Relaxed structures from a DFT study of Sn at the coincidence interface of Cu(111) with Ta-terminated trigonal Ta2N(0001)

They can include metastable forms and reference structures, such as a clean host or a free molecule. Learned potentials proposed many of the starting structures, and made any amorphous part.

A periodic cell (Cu90N18SnTa36), relaxed in r2SCAN with the first 31 atoms held:
145
Lattice="8.849 2.1896 0 -6.3207 6.5687 0 0 0 24.4581" pbc="T T T"
N 0.414 4.614 19.546
N 3.371 5.349 19.546
N 1.256 7.543 19.546
N -0.437 1.718 19.59
N 2.528 2.434 19.555
N 5.494 3.158 19.59
N -2.545 3.871 19.59
N -4.647 6.081 19.555
N -1.689 6.802 19.555
Ta 1.271 1.219 20.847
Ta 4.208 1.929 20.847
Ta -2.966 5.6 20.847
Ta 7.206 2.64 20.903
Ta -0.844 3.46 20.903
Ta 2.095 4.14 20.853
Ta 4.999 4.837 20.903
Ta 0.005 6.324 20.853
Ta 2.941 7.042 20.853
Cu 0.53 4.938 23.033
Cu 3.032 5.288 23.033
Cu -3.376 7.295 23.031
Cu 1.479 7.28 23.033
Cu 0.284 0.52 23.115
Cu 1.645 2.766 23.072
Cu 4.096 3.133 23.115
Cu -1.868 5.094 23.115
Cu -4.493 5.151 23.072
Cu -0.961 7.4 23.072
Cu -0.794 2.678 23.284
Cu 6.504 2.988 23.284
Cu 5.651 5.271 23.284
Cu 2.955 2.181 0.71
Cu 1.734 4.363 0.671
Cu 0.374 6.528 0.67
Cu -4.641 6.582 0.711
Cu -2.126 6.561 0.71
Cu 2.928 6.622 0.672
Cu 0.461 2.138 0.802
Cu 5.405 2.175 0.802
Cu 7.938 2.178 0.752
Cu -0.808 4.329 0.752
Cu -3.356 4.442 0.801
Cu 4.229 4.438 0.752
Cu 6.736 4.378 0.879
Cu 1.677 5.836 2.744
Cu -0.838 1.447 2.841
Cu 4.194 1.446 2.812
Cu 1.694 1.451 2.813
Cu 2.941 3.644 2.779
Cu 5.455 3.64 2.84
Cu -2.113 3.663 2.841
Cu 0.427 3.652 2.799
Cu -0.852 5.838 2.78
Cu 4.195 5.846 2.798
Cu -3.381 5.853 2.813
Cu 0.412 8.011 2.797
Cu 2.945 8.027 2.78
Cu 2.933 5.1 4.848
Cu 1.682 7.287 4.847
Cu 0.411 0.71 4.864
Cu -0.852 2.914 4.874
Cu 1.665 2.91 4.851
Cu 4.194 2.921 4.864
Cu 6.734 2.912 4.872
Cu -4.636 5.095 4.851
Cu -2.104 5.108 4.866
Cu 0.414 5.11 4.85
Cu 5.468 5.102 4.873
Cu -3.379 7.293 4.862
Cu -0.849 7.303 4.852
Cu 0.389 2.174 6.918
Cu 2.944 2.193 6.889
Cu 5.47 2.205 6.918
Cu 7.97 2.185 6.938
Cu -0.842 4.348 6.94
Cu 1.677 4.336 6.906
Cu -3.363 4.358 6.919
Cu 4.218 4.394 6.938
Cu 6.731 4.372 6.938
Cu -4.656 6.561 6.889
Cu -2.11 6.552 6.89
Cu 0.379 6.577 6.906
Cu 2.969 6.581 6.905
Cu 4.238 1.421 8.885
Cu 1.686 1.498 8.886
Cu -3.428 5.82 8.888
Cu -0.878 1.483 9.022
Cu -2.131 3.608 9.023
Cu 3.076 3.603 9.014
Cu 5.504 3.649 9.021
Cu -0.956 5.734 9.017
Cu 2.904 8.161 9.015
Cu 0.417 3.548 9.1
Sn 1.675 5.833 9.103
Cu 4.282 5.885 9.098
Cu 0.326 8.065 9.099
Cu 2.942 0.73 10.764
Cu 0.516 1.155 11.103
Cu 4.517 2.619 11.102
Cu -2.536 4.987 11.104
Cu 6.91 2.945 11.187
Cu 2.098 2.999 11.153
Cu -0.963 3.062 11.19
Cu 5.398 4.943 11.187
Cu -4.923 5.439 11.151
Cu -0.996 6.896 11.152
Cu 0.479 4.933 11.283
Cu 3.058 5.261 11.282
Cu 1.489 7.329 11.281
Ta 2.935 0.734 13.262
Ta 5.916 1.481 13.361
Ta 0.801 2.939 13.361
Ta 3.757 3.667 13.358
Ta 6.73 4.382 13.409
Ta -1.251 5.125 13.359
Ta 1.674 5.841 13.444
Ta 4.625 6.538 13.36
Ta 2.515 8.733 13.36
N 2.515 2.417 14.641
N -4.628 6.091 14.641
N -1.711 6.828 14.64
N -0.424 1.694 14.662
N 5.452 3.166 14.662
N -2.532 3.91 14.662
N 0.404 4.619 14.695
N 3.369 5.354 14.694
N 1.251 7.554 14.694
Ta 1.257 1.219 15.926
Ta 4.202 1.949 15.925
Ta 7.152 2.682 15.946
Ta -0.853 3.41 15.946
Ta 2.099 4.132 15.948
Ta 5.049 4.872 15.946
Ta -2.959 5.605 15.925
Ta -0.016 6.333 15.948
Ta 2.945 7.065 15.948
Ta 5.891 1.46 18.292
Ta 8.844 2.191 18.294
Ta 0.834 2.91 18.291
Ta 3.791 3.64 18.294
Ta 6.736 4.374 18.314
Ta -1.276 5.101 18.293
Ta 1.679 5.834 18.283
Ta 4.634 6.563 18.292
Ta -3.377 7.293 18.282

A periodic cell (Cu90N18SnTa36), relaxed in r2SCAN with the first 31 atoms held:
145
Lattice="8.849 2.1896 0 -6.3207 6.5687 0 0 0 24.4581" pbc="T T T"
N 0.414 4.614 19.546
N 3.371 5.349 19.546
N 1.256 7.543 19.546
N -0.437 1.718 19.59
N 2.528 2.434 19.555
N 5.494 3.158 19.59
N -2.545 3.871 19.59
N -4.647 6.081 19.555
N -1.689 6.802 19.555
Ta 1.271 1.219 20.847
Ta 4.208 1.929 20.847
Ta -2.966 5.6 20.847
Ta 7.206 2.64 20.903
Ta -0.844 3.46 20.903
Ta 2.095 4.14 20.853
Ta 4.999 4.837 20.903
Ta 0.005 6.324 20.853
Ta 2.941 7.042 20.853
Cu 0.53 4.938 23.033
Cu 3.032 5.288 23.033
Cu -3.376 7.295 23.031
Cu 1.479 7.28 23.033
Cu 0.284 0.52 23.115
Cu 1.645 2.766 23.072
Cu 4.096 3.133 23.115
Cu -1.868 5.094 23.115
Cu -4.493 5.151 23.072
Cu -0.961 7.4 23.072
Cu -0.794 2.678 23.284
Cu 6.504 2.988 23.284
Cu 5.651 5.271 23.284
Cu 2.959 2.174 0.708
Cu 7.938 2.168 0.749
Cu -0.805 4.321 0.747
Cu 1.738 4.356 0.669
Cu 0.377 6.519 0.669
Cu -4.639 6.574 0.708
Cu -2.123 6.554 0.709
Cu 2.93 6.615 0.67
Cu 0.464 2.128 0.797
Cu 5.408 2.167 0.8
Cu -3.355 4.437 0.799
Cu 4.232 4.431 0.75
Cu 6.737 4.37 0.874
Cu 1.683 5.821 2.744
Cu -0.836 1.433 2.831
Cu 1.698 1.44 2.808
Cu 4.199 1.433 2.812
Cu 0.432 3.638 2.79
Cu 2.949 3.631 2.778
Cu 5.46 3.626 2.836
Cu -2.112 3.651 2.831
Cu -3.382 5.844 2.81
Cu -0.85 5.823 2.773
Cu 4.199 5.834 2.795
Cu 0.415 7.994 2.795
Cu 2.947 8.014 2.774
Cu 1.673 2.901 4.846
Cu -4.639 5.076 4.847
Cu 0.42 5.094 4.839
Cu 2.941 5.082 4.849
Cu 1.69 7.265 4.846
Cu 0.415 0.694 4.85
Cu -0.851 2.898 4.852
Cu 4.204 2.901 4.865
Cu 6.741 2.888 4.863
Cu -2.109 5.095 4.851
Cu 5.471 5.081 4.863
Cu -3.379 7.282 4.861
Cu -0.839 7.279 4.85
Cu 0.396 2.143 6.881
Cu 7.981 2.144 6.924
Cu 2.941 2.188 6.892
Cu 5.481 2.172 6.913
Cu -3.365 4.328 6.897
Cu -0.843 4.336 6.897
Cu 6.737 4.341 6.92
Cu 1.686 4.353 6.915
Cu 4.217 4.367 6.94
Cu -4.655 6.528 6.878
Cu -2.109 6.54 6.879
Cu 0.418 6.54 6.92
Cu 2.959 6.54 6.93
Cu 1.682 1.442 8.867
Cu 4.226 1.42 8.887
Cu 0.442 3.534 8.93
Cu -3.408 5.766 8.866
Cu -0.898 5.756 8.925
Cu -0.874 1.422 8.992
Cu -2.132 3.579 8.985
Cu 3.02 3.643 9.007
Cu 5.496 3.615 9.004
Cu 1.718 5.832 8.962
Cu 0.366 7.98 9.047
Cu 2.886 8.049 8.984
Cu 4.223 5.849 9.052
Cu -3.387 7.212 10.75
Cu 0.499 0.994 11.055
Cu 4.442 2.678 11.082
Cu -0.967 2.887 11.145
Cu 2.068 2.853 11.127
Sn 0.462 4.938 11.071
Cu -2.454 4.967 11.095
Cu -4.856 5.321 11.082
Cu -1.015 7.026 11.09
Cu 6.836 2.866 11.174
Cu 5.404 4.961 11.161
Cu 3.063 5.193 11.202
Cu 1.591 7.335 11.184
Ta 2.933 0.749 13.255
Ta 5.909 1.484 13.376
Ta 0.801 2.932 13.374
Ta 3.752 3.676 13.362
Ta 6.727 4.385 13.404
Ta -1.257 5.134 13.384
Ta 1.689 5.859 13.443
Ta 4.63 6.543 13.354
Ta 2.511 8.732 13.354
N 2.513 2.425 14.645
N -4.629 6.096 14.634
N -1.715 6.833 14.649
N -0.428 1.695 14.664
N 5.449 3.171 14.66
N -2.532 3.91 14.668
N 0.411 4.625 14.71
N 3.369 5.363 14.697
N 1.251 7.559 14.698
Ta 1.255 1.223 15.924
Ta 4.199 1.953 15.929
Ta 7.152 2.687 15.948
Ta 5.048 4.874 15.947
Ta -2.961 5.611 15.926
Ta -0.856 3.412 15.956
Ta 2.1 4.136 15.956
Ta -0.014 6.337 15.957
Ta 2.947 7.071 15.95
Ta 5.89 1.462 18.292
Ta 8.843 2.192 18.294
Ta 0.834 2.91 18.292
Ta 3.79 3.642 18.295
Ta 6.736 4.375 18.316
Ta -1.276 5.101 18.294
Ta 1.678 5.835 18.286
Ta 4.634 6.564 18.292
Ta -3.377 7.293 18.283

A periodic cell (Cu90N18SnTa36), relaxed in r2SCAN with the first 31 atoms held:
145
Lattice="8.849 2.1896 0 -6.3207 6.5687 0 0 0 24.4581" pbc="T T T"
N 0.414 4.614 19.546
N 3.371 5.349 19.546
N 1.256 7.543 19.546
N -0.437 1.718 19.59
N 2.528 2.434 19.555
N 5.494 3.158 19.59
N -2.545 3.871 19.59
N -4.647 6.081 19.555
N -1.689 6.802 19.555
Ta 1.271 1.219 20.847
Ta 4.208 1.929 20.847
Ta -2.966 5.6 20.847
Ta 7.206 2.64 20.903
Ta -0.844 3.46 20.903
Ta 2.095 4.14 20.853
Ta 4.999 4.837 20.903
Ta 0.005 6.324 20.853
Ta 2.941 7.042 20.853
Cu 0.53 4.938 23.033
Cu 3.032 5.288 23.033
Cu -3.376 7.295 23.031
Cu 1.479 7.28 23.033
Cu 0.284 0.52 23.115
Cu 1.645 2.766 23.072
Cu 4.096 3.133 23.115
Cu -1.868 5.094 23.115
Cu -4.493 5.151 23.072
Cu -0.961 7.4 23.072
Cu -0.794 2.678 23.284
Cu 6.504 2.988 23.284
Cu 5.651 5.271 23.284
Cu 2.964 2.17 0.71
Cu -0.802 4.32 0.749
Cu 1.743 4.352 0.67
Cu 0.382 6.516 0.674
Cu -4.636 6.571 0.709
Cu -2.118 6.551 0.714
Cu 2.933 6.611 0.673
Cu 0.467 2.126 0.796
Cu 5.414 2.163 0.805
Cu 7.941 2.165 0.753
Cu -3.352 4.434 0.801
Cu 4.237 4.427 0.752
Cu 6.741 4.369 0.876
Cu -0.83 1.43 2.831
Cu 1.704 1.433 2.808
Cu 4.207 1.426 2.82
Cu -2.104 3.649 2.834
Cu 0.441 3.633 2.791
Cu 2.959 3.623 2.78
Cu 5.471 3.62 2.84
Cu -3.375 5.837 2.815
Cu -0.84 5.818 2.784
Cu 1.691 5.813 2.752
Cu 4.207 5.826 2.796
Cu 0.423 7.986 2.806
Cu 2.952 8.005 2.778
Cu 0.422 0.676 4.845
Cu 1.689 2.892 4.846
Cu -0.838 2.893 4.854
Cu 4.221 2.893 4.872
Cu 6.754 2.879 4.869
Cu -4.632 5.059 4.851
Cu -2.102 5.09 4.859
Cu 0.432 5.085 4.853
Cu 2.96 5.072 4.854
Cu 5.486 5.074 4.866
Cu 1.697 7.247 4.864
Cu -3.371 7.271 4.866
Cu -0.829 7.267 4.873
Cu 0.417 2.113 6.859
Cu 7.99 2.124 6.931
Cu 2.974 2.172 6.894
Cu 5.503 2.163 6.926
Cu -3.36 4.317 6.91
Cu -0.851 4.34 6.896
Cu 6.749 4.332 6.924
Cu 1.727 4.359 6.907
Cu -4.648 6.495 6.869
Cu -2.104 6.526 6.903
Cu 4.243 4.359 6.951
Cu 0.423 6.528 6.971
Cu 2.959 6.52 6.959
Cu 1.735 1.346 8.852
Cu 4.267 1.401 8.897
Cu -3.407 5.754 8.892
Cu -0.883 1.359 9.005
Cu -2.178 3.569 9.029
Cu 5.525 3.595 9.026
Cu -0.91 5.754 9.015
Cu 2.885 8.026 9
Sn 0.495 3.548 9.113
Cu 3.12 3.631 9.05
Cu 1.715 5.86 9.098
Cu 4.218 5.852 9.078
Cu 0.367 7.962 9.094
Cu -3.339 7.263 10.765
Cu 0.549 1.159 11.112
Cu 4.556 2.592 11.123
Cu -2.54 4.974 11.126
Cu -4.925 5.432 11.132
Cu 6.939 2.93 11.197
Cu 2.178 2.979 11.228
Cu 5.371 4.927 11.177
Cu 3.028 5.277 11.221
Cu -0.959 6.878 11.156
Cu 1.511 7.298 11.213
Cu -0.991 3.067 11.256
Cu 0.518 4.959 11.285
Ta 2.925 0.753 13.257
Ta 5.91 1.488 13.369
Ta 0.795 2.95 13.386
Ta 3.758 3.687 13.358
Ta 6.715 4.387 13.415
Ta -1.25 5.133 13.366
Ta 1.679 5.858 13.421
Ta 4.621 6.549 13.358
Ta 2.506 8.738 13.35
N 2.516 2.428 14.641
N -4.634 6.1 14.636
N -1.718 6.837 14.637
N -0.432 1.696 14.662
N 5.445 3.17 14.668
N -2.537 3.918 14.664
N 0.407 4.636 14.695
N 3.365 5.367 14.694
N 1.251 7.559 14.691
Ta 1.253 1.224 15.925
Ta 4.197 1.955 15.926
Ta 7.15 2.69 15.947
Ta -0.857 3.417 15.947
Ta 2.096 4.141 15.946
Ta 5.046 4.879 15.948
Ta -2.961 5.613 15.923
Ta -0.017 6.339 15.945
Ta 2.943 7.073 15.947
Ta 5.89 1.462 18.291
Ta 8.844 2.192 18.293
Ta 0.834 2.911 18.289
Ta 3.79 3.642 18.294
Ta 6.736 4.375 18.316
Ta -1.277 5.102 18.292
Ta 1.677 5.836 18.284
Ta 4.633 6.564 18.291
Ta -3.378 7.294 18.284

A periodic cell (Cu90N18SnTa36), relaxed in r2SCAN with the first 31 atoms held:
145
Lattice="8.849 2.1896 0 -6.3207 6.5687 0 0 0 24.4581" pbc="T T T"
N 0.414 4.614 19.546
N 3.371 5.349 19.546
N 1.256 7.543 19.546
N -0.437 1.718 19.59
N 2.528 2.434 19.555
N 5.494 3.158 19.59
N -2.545 3.871 19.59
N -4.647 6.081 19.555
N -1.689 6.802 19.555
Ta 1.271 1.219 20.847
Ta 4.208 1.929 20.847
Ta -2.966 5.6 20.847
Ta 7.206 2.64 20.903
Ta -0.844 3.46 20.903
Ta 2.095 4.14 20.853
Ta 4.999 4.837 20.903
Ta 0.005 6.324 20.853
Ta 2.941 7.042 20.853
Cu 0.53 4.938 23.033
Cu 3.032 5.288 23.033
Cu -3.376 7.295 23.031
Cu 1.479 7.28 23.033
Cu 0.284 0.52 23.115
Cu 1.645 2.766 23.072
Cu 4.096 3.133 23.115
Cu -1.868 5.094 23.115
Cu -4.493 5.151 23.072
Cu -0.961 7.4 23.072
Cu -0.794 2.678 23.284
Cu 6.504 2.988 23.284
Cu 5.651 5.271 23.284
Cu 2.95 2.172 0.712
Cu 1.727 4.352 0.675
Cu -2.134 6.55 0.708
Cu 0.368 6.514 0.67
Cu -4.649 6.571 0.712
Cu 2.921 6.609 0.676
Cu 0.456 2.126 0.799
Cu 5.399 2.163 0.798
Cu 7.93 2.164 0.751
Cu -0.817 4.316 0.75
Cu -3.368 4.432 0.802
Cu 4.221 4.427 0.757
Cu 6.728 4.365 0.875
Cu -0.85 1.425 2.831
Cu 1.682 1.437 2.814
Cu 4.186 1.426 2.811
Cu -2.131 3.642 2.833
Cu 0.414 3.63 2.797
Cu 2.93 3.626 2.79
Cu 5.445 3.616 2.838
Cu -3.397 5.837 2.814
Cu -0.865 5.813 2.774
Cu 1.667 5.812 2.755
Cu 4.182 5.827 2.807
Cu 0.401 7.983 2.794
Cu 2.933 8.007 2.78
Cu -0.86 7.263 4.849
Cu 0.394 0.688 4.856
Cu -0.876 2.877 4.854
Cu 1.645 2.898 4.867
Cu 4.181 2.89 4.87
Cu 6.72 2.869 4.859
Cu -4.66 5.067 4.86
Cu -2.131 5.078 4.852
Cu 0.4 5.079 4.852
Cu 2.918 5.074 4.876
Cu 5.448 5.065 4.871
Cu -3.403 7.276 4.858
Cu 1.676 7.256 4.854
Cu 0.369 2.142 6.909
Cu 7.96 2.144 6.932
Cu 2.91 2.179 6.897
Cu 5.452 2.157 6.909
Cu -3.401 4.307 6.906
Cu -0.866 4.281 6.882
Cu 6.705 4.311 6.922
Cu -4.689 6.522 6.88
Cu -2.159 6.531 6.863
Cu 0.425 6.541 6.911
Cu 1.66 4.342 6.972
Cu 4.192 4.353 6.955
Cu 2.93 6.528 6.972
Cu 1.655 1.418 8.872
Cu 4.177 1.443 8.893
Cu -3.526 5.743 8.892
Cu -0.889 1.43 9.011
Cu -2.215 3.493 9.018
Cu 3.01 3.632 9.025
Cu 5.458 3.581 9.023
Cu 2.831 8.044 9.009
Cu 0.497 3.487 9.105
Sn -0.887 5.679 9.071
Cu 1.728 5.796 9.102
Cu 4.179 5.824 9.088
Cu 0.357 8.02 9.079
Cu -3.424 7.233 10.764
Cu 0.493 1.133 11.09
Cu 4.495 2.575 11.126
Cu 2.098 2.95 11.147
Cu -4.99 5.386 11.138
Cu 6.891 2.916 11.184
Cu -0.969 3.045 11.178
Cu -2.601 4.934 11.172
Cu 5.355 4.896 11.18
Cu 3.008 5.227 11.222
Cu 1.458 7.279 11.215
Cu 0.535 4.901 11.263
Cu -1.036 6.868 11.288
Ta 2.951 0.75 13.256
Ta 5.926 1.505 13.401
Ta -2.116 2.209 13.394
Ta 0.803 2.943 13.354
Ta 3.758 3.683 13.357
Ta -1.239 5.125 13.385
Ta 1.681 5.854 13.415
Ta 4.625 6.545 13.363
Ta 2.512 8.737 13.351
N 2.516 2.427 14.636
N -4.626 6.101 14.631
N -1.709 6.834 14.645
N -0.422 1.699 14.659
N 5.454 3.189 14.668
N -2.532 3.913 14.667
N 0.422 4.626 14.694
N 3.367 5.363 14.692
N 1.266 7.556 14.698
Ta 1.261 1.225 15.922
Ta 4.203 1.956 15.927
Ta 7.157 2.69 15.948
Ta -0.85 3.415 15.946
Ta 2.102 4.14 15.945
Ta 5.054 4.879 15.947
Ta -2.957 5.614 15.926
Ta -0.011 6.339 15.948
Ta 2.949 7.072 15.947
Ta 5.892 1.462 18.291
Ta 8.844 2.193 18.293
Ta 0.835 2.911 18.29
Ta 3.792 3.642 18.293
Ta 6.737 4.375 18.316
Ta -1.275 5.102 18.291
Ta 1.679 5.835 18.285
Ta 4.635 6.564 18.293
Ta -3.377 7.295 18.284

A periodic cell (Cu90N18SnTa36), relaxed in r2SCAN with the first 31 atoms held:
145
Lattice="8.849 2.1896 0 -6.3207 6.5687 0 0 0 24.4581" pbc="T T T"
N 0.414 4.614 19.546
N 3.371 5.349 19.546
N 1.256 7.543 19.546
N -0.437 1.718 19.59
N 2.528 2.434 19.555
N 5.494 3.158 19.59
N -2.545 3.871 19.59
N -4.647 6.081 19.555
N -1.689 6.802 19.555
Ta 1.271 1.219 20.847
Ta 4.208 1.929 20.847
Ta -2.966 5.6 20.847
Ta 7.206 2.64 20.903
Ta -0.844 3.46 20.903
Ta 2.095 4.14 20.853
Ta 4.999 4.837 20.903
Ta 0.005 6.324 20.853
Ta 2.941 7.042 20.853
Cu 0.53 4.938 23.033
Cu 3.032 5.288 23.033
Cu -3.376 7.295 23.031
Cu 1.479 7.28 23.033
Cu 0.284 0.52 23.115
Cu 1.645 2.766 23.072
Cu 4.096 3.133 23.115
Cu -1.868 5.094 23.115
Cu -4.493 5.151 23.072
Cu -0.961 7.4 23.072
Cu -0.794 2.678 23.284
Cu 6.504 2.988 23.284
Cu 5.651 5.271 23.284
Cu 2.961 2.176 0.708
Cu 7.94 2.171 0.747
Cu -0.803 4.323 0.749
Cu 1.74 4.358 0.67
Cu 4.234 4.436 0.749
Cu 0.379 6.519 0.67
Cu -4.636 6.575 0.712
Cu -2.121 6.554 0.712
Cu 2.931 6.617 0.672
Cu 0.469 2.131 0.796
Cu 5.409 2.168 0.797
Cu -3.353 4.438 0.802
Cu 6.742 4.373 0.871
Cu 1.684 5.824 2.749
Cu -0.827 1.438 2.824
Cu 1.707 1.444 2.811
Cu 4.203 1.434 2.811
Cu 0.439 3.642 2.793
Cu 2.954 3.638 2.774
Cu 5.464 3.632 2.824
Cu -2.106 3.653 2.832
Cu -3.375 5.842 2.821
Cu -0.845 5.821 2.781
Cu 4.198 5.84 2.799
Cu 0.417 7.995 2.789
Cu 2.949 8.017 2.777
Cu 0.428 0.704 4.846
Cu 1.69 2.912 4.848
Cu 4.212 2.909 4.848
Cu 6.749 2.898 4.839
Cu -0.835 7.275 4.848
Cu 1.689 7.268 4.846
Cu -0.838 2.905 4.851
Cu -4.642 5.084 4.862
Cu -2.099 5.087 4.867
Cu 0.425 5.09 4.859
Cu 2.937 5.092 4.858
Cu 5.472 5.092 4.853
Cu -3.366 7.281 4.869
Cu 0.428 2.179 6.877
Cu 2.969 2.192 6.881
Cu 5.493 2.175 6.873
Cu 7.998 2.159 6.89
Cu -3.371 4.337 6.909
Cu -0.829 4.33 6.94
Cu 4.212 4.383 6.917
Cu 6.741 4.36 6.887
Cu -4.648 6.546 6.892
Cu -2.089 6.523 6.894
Cu 0.421 6.521 6.931
Cu 1.689 4.355 6.959
Cu 2.942 6.546 6.956
Cu 4.256 1.411 8.861
Cu -0.806 1.485 8.89
Cu 1.708 1.488 8.868
Cu 5.479 3.637 8.929
Cu -3.41 5.791 8.879
Cu 0.39 7.939 8.944
Cu -2.123 3.607 8.995
Cu 3.032 3.655 8.997
Cu -0.861 5.724 9.014
Cu 2.897 8.062 8.985
Cu 0.463 3.599 9.065
Cu 1.69 5.797 9.054
Cu 4.216 5.866 9.06
Cu -3.349 7.274 10.745
Cu 0.611 1.093 11.087
Cu 4.354 2.672 11.063
Sn 6.902 2.882 11.075
Cu 1.996 3.01 11.108
Cu -2.447 5.014 11.069
Cu -4.857 5.358 11.099
Cu -0.958 6.955 11.121
Cu -0.892 3.083 11.191
Cu 0.483 4.985 11.19
Cu 5.378 5.032 11.175
Cu 3.03 5.192 11.194
Cu 1.593 7.185 11.161
Ta 2.928 0.736 13.248
Ta -1.247 5.127 13.344
Ta 5.893 1.473 13.396
Ta 0.803 2.942 13.375
Ta 3.738 3.679 13.37
Ta 1.675 5.833 13.407
Ta 4.623 6.544 13.359
Ta 2.517 8.721 13.36
Ta -2.131 2.218 13.453
N 2.515 2.412 14.644
N -4.632 6.096 14.64
N -1.722 6.823 14.644
N -0.423 1.683 14.667
N 5.445 3.166 14.678
N -2.538 3.936 14.672
N 0.402 4.63 14.691
N 3.362 5.368 14.693
N 1.25 7.545 14.694
Ta 1.254 1.221 15.931
Ta 4.196 1.953 15.934
Ta -0.856 3.411 15.946
Ta 2.095 4.137 15.942
Ta 5.045 4.874 15.95
Ta -2.96 5.609 15.93
Ta -0.016 6.332 15.949
Ta 7.151 2.683 15.956
Ta 2.941 7.066 15.95
Ta 5.891 1.46 18.294
Ta 8.843 2.192 18.296
Ta 0.833 2.912 18.289
Ta 3.791 3.642 18.293
Ta 6.735 4.374 18.314
Ta -1.277 5.1 18.294
Ta 1.678 5.834 18.283
Ta 4.633 6.563 18.293
Ta -3.378 7.295 18.287

A periodic cell (Cu90N18SnTa36), relaxed in r2SCAN with the first 31 atoms held:
145
Lattice="8.849 2.1896 0 -6.3207 6.5687 0 0 0 24.4581" pbc="T T T"
N 0.414 4.614 19.546
N 3.371 5.349 19.546
N 1.256 7.543 19.546
N -0.437 1.718 19.59
N 2.528 2.434 19.555
N 5.494 3.158 19.59
N -2.545 3.871 19.59
N -4.647 6.081 19.555
N -1.689 6.802 19.555
Ta 1.271 1.219 20.847
Ta 4.208 1.929 20.847
Ta -2.966 5.6 20.847
Ta 7.206 2.64 20.903
Ta -0.844 3.46 20.903
Ta 2.095 4.14 20.853
Ta 4.999 4.837 20.903
Ta 0.005 6.324 20.853
Ta 2.941 7.042 20.853
Cu 0.53 4.938 23.033
Cu 3.032 5.288 23.033
Cu -3.376 7.295 23.031
Cu 1.479 7.28 23.033
Cu 0.284 0.52 23.115
Cu 1.645 2.766 23.072
Cu 4.096 3.133 23.115
Cu -1.868 5.094 23.115
Cu -4.493 5.151 23.072
Cu -0.961 7.4 23.072
Cu -0.794 2.678 23.284
Cu 6.504 2.988 23.284
Cu 5.651 5.271 23.284
Cu 2.97 2.173 0.706
Cu -0.793 4.323 0.748
Cu 1.75 4.357 0.668
Cu 4.244 4.431 0.749
Cu 0.389 6.521 0.673
Cu -4.63 6.574 0.709
Cu -2.112 6.553 0.71
Cu 2.94 6.616 0.672
Cu 0.475 2.131 0.795
Cu 5.42 2.163 0.8
Cu 7.949 2.169 0.753
Cu -3.343 4.438 0.797
Cu -2.099 2.183 0.873
Cu -0.815 1.438 2.832
Cu 1.716 1.441 2.806
Cu 4.217 1.427 2.81
Cu 0.455 3.643 2.79
Cu 2.97 3.631 2.772
Cu 5.483 3.624 2.826
Cu -2.089 3.654 2.828
Cu -3.364 5.839 2.81
Cu -0.828 5.824 2.779
Cu 1.702 5.824 2.75
Cu 4.218 5.835 2.791
Cu 0.434 7.995 2.803
Cu 2.964 8.015 2.783
Cu 1.704 2.905 4.841
Cu 4.236 2.896 4.846
Cu 2.968 5.084 4.843
Cu 5.506 5.08 4.843
Cu 0.441 0.7 4.856
Cu -0.816 2.908 4.854
Cu 6.773 2.894 4.863
Cu -4.619 5.07 4.854
Cu -2.079 5.095 4.853
Cu 0.446 5.101 4.853
Cu -3.354 7.271 4.854
Cu -0.812 7.278 4.862
Cu 1.713 7.265 4.866
Cu 8.017 2.15 6.936
Cu -2.063 2.159 6.913
Cu 0.442 2.161 6.89
Cu 2.986 2.17 6.861
Cu 5.527 2.177 6.908
Cu -3.329 4.322 6.882
Cu -0.811 4.345 6.918
Cu 1.71 4.364 6.909
Cu 4.274 4.37 6.89
Cu -4.63 6.516 6.876
Cu -2.071 6.534 6.887
Cu 0.447 6.539 6.972
Cu 2.974 6.524 6.958
Cu 1.733 1.412 8.848
Cu -3.365 5.75 8.844
Cu 4.3 1.417 8.873
Cu 3.089 3.674 8.861
Cu -0.815 1.435 8.989
Cu -2.079 3.571 8.995
Cu 0.462 3.601 8.969
Cu 5.554 3.614 8.996
Cu -0.847 5.724 9.004
Cu 4.266 5.851 9.033
Cu 2.912 8.031 8.994
Cu 1.709 5.81 9.077
Cu 0.409 7.978 9.074
Cu -3.24 7.152 10.742
Sn 2.087 2.968 11.037
Cu 0.537 0.941 11.056
Cu 4.613 2.605 11.135
Cu -2.378 4.919 11.065
Cu 5.434 4.946 11.147
Cu -4.788 5.341 11.074
Cu -0.88 6.923 11.124
Cu 6.956 2.907 11.17
Cu -0.87 2.974 11.165
Cu 0.456 4.99 11.187
Cu 3.084 5.327 11.206
Cu 1.601 7.304 11.199
Ta 2.921 0.745 13.258
Ta 5.91 1.489 13.372
Ta 0.77 2.941 13.427
Ta 3.753 3.688 13.383
Ta 6.718 4.389 13.388
Ta -1.251 5.128 13.356
Ta 1.664 5.845 13.408
Ta 4.627 6.54 13.351
Ta 2.502 8.73 13.37
N -4.636 6.092 14.637
N -1.718 6.833 14.635
N -0.445 1.683 14.677
N 2.515 2.421 14.665
N 5.448 3.172 14.666
N -2.537 3.913 14.661
N 0.399 4.641 14.706
N 3.355 5.373 14.694
N 1.247 7.542 14.689
Ta 1.251 1.219 15.936
Ta 4.196 1.95 15.936
Ta 7.144 2.684 15.948
Ta 5.044 4.875 15.945
Ta -2.965 5.612 15.919
Ta 2.94 7.066 15.949
Ta -0.865 3.413 15.951
Ta 2.093 4.14 15.954
Ta -0.021 6.337 15.952
Ta 5.889 1.462 18.295
Ta 8.843 2.192 18.293
Ta 0.833 2.911 18.291
Ta 3.79 3.642 18.294
Ta 6.735 4.374 18.315
Ta -1.278 5.101 18.293
Ta 1.678 5.835 18.286
Ta 4.633 6.563 18.291
Ta -3.378 7.293 18.285
